Relaxed structures: P21/m V2O5(001) on P63/mmc MoTe2(0001)

1 cell of V2O5(001) on 2 of MoTe2(0001), with [010] along [11-20]; the film is strained by −0.1% and −1.7% in the plane and +2.0% along its normal. The learned potential PET-MAD placed the film on the substrate, for up to three pairs of terminations. DFT then relaxed up to 6 Å on each side of the interface, with the rest of the substrate held and the rest of the film rigid, and the same atoms of each slab alone.

The interface (8 Mo, 30 O, 16 Te and 12 V atoms), relaxed in r2SCAN+rVV10:
66
Lattice="3.5458 0 0 0 6.1415 0 0 0 64" pbc="T T F"
Te 1.768 1.024 7.756
Te 3.541 4.094 7.756
Mo 3.539 2.048 9.545
Mo 1.766 5.119 9.545
Te 1.767 1.024 11.339
Te 3.54 4.094 11.339
Te 0 2.047 14.817
Te 1.773 5.118 14.817
Mo 1.773 1.024 16.612
Mo 0 4.094 16.612
Te 0 2.047 18.408
Te 1.773 5.118 18.408
Te 1.773 1.024 21.937
Te 0 4.094 21.937
Mo 0 2.047 23.732
Mo 1.773 5.118 23.732
Te 1.773 1.024 25.527
Te 0 4.094 25.527
Te 3.544 2.039 28.975
Te 1.771 5.127 28.961
Mo 3.544 4.096 30.737
Mo 1.771 1.021 30.768
Te 1.771 5.098 32.545
Te 3.544 2.065 32.56
O 3.544 0.021 34.973
O 3.544 2.289 36.342
V 3.544 0.449 36.494
O 1.771 0.439 37.077
O 3.544 4.746 37.27
V 3.544 3.212 37.815
O 1.771 2.906 38.261
O 3.544 1.118 38.686
V 1.771 0.816 39.172
O 1.771 5.421 39.712
O 3.544 3.592 39.903
V 1.771 3.604 40.51
O 1.771 1.748 40.602
O 3.544 0.15 42.019
O 1.771 3.947 42.032
O 3.543 2.281 43.478
V 3.543 0.456 43.565
O 1.77 0.417 44.185
O 3.544 4.716 44.285
V 3.543 3.238 44.923
O 1.771 2.966 45.388
O 3.543 1.1 45.795
V 1.771 0.823 46.262
O 1.771 5.488 46.902
O 3.545 3.645 47.002
V 1.772 3.604 47.622
O 1.772 1.778 47.708
O 3.544 0.113 49.154
O 1.771 3.911 49.168
O 3.543 2.245 50.614
V 3.542 0.414 50.688
O 1.766 0.392 51.288
O 3.537 4.713 51.494
V 3.538 3.189 52.048
O 1.767 2.883 52.502
O 3.538 1.076 52.95
V 1.762 0.783 53.415
O 1.762 5.395 53.952
O 3.544 3.566 54.143
V 1.785 3.555 54.754
O 1.766 1.703 54.866
O 1.794 3.964 56.254

The strained slab of P21/m V2O5(001) alone (30 O and 12 V atoms), relaxed in r2SCAN+rVV10:
42
Lattice="3.5458 0 0 0 6.1415 0 0 0 34.56" pbc="T T F"
O 3.545 6.139 6.642
O 3.543 2.272 8.026
V 3.545 0.413 8.142
O 1.771 0.411 8.746
O 3.543 4.724 8.947
V 3.543 3.185 9.479
O 1.77 2.886 9.947
O 3.544 1.102 10.373
V 1.77 0.792 10.842
O 1.77 5.4 11.387
O 3.544 3.574 11.586
V 1.771 3.568 12.188
O 1.77 1.721 12.284
O 3.545 0.117 13.698
O 1.772 3.915 13.711
V 3.544 0.423 15.243
O 3.544 2.248 15.157
O 1.771 0.384 15.864
O 3.545 4.684 15.964
V 3.543 3.205 16.602
O 1.772 2.934 17.067
O 3.544 1.067 17.474
V 1.772 0.791 17.941
O 1.771 5.455 18.581
O 3.545 3.612 18.681
V 1.772 3.571 19.301
O 1.773 1.746 19.387
O 3.545 0.081 20.833
O 1.772 3.878 20.847
O 3.544 2.212 22.292
V 3.543 0.381 22.367
O 1.767 0.36 22.967
O 3.538 4.68 23.173
V 3.539 3.156 23.727
O 1.768 2.85 24.18
O 3.539 1.043 24.629
V 1.763 0.751 25.094
O 1.763 5.362 25.631
O 3.545 3.534 25.822
V 1.785 3.522 26.432
O 1.766 1.671 26.545
O 1.795 3.931 27.933
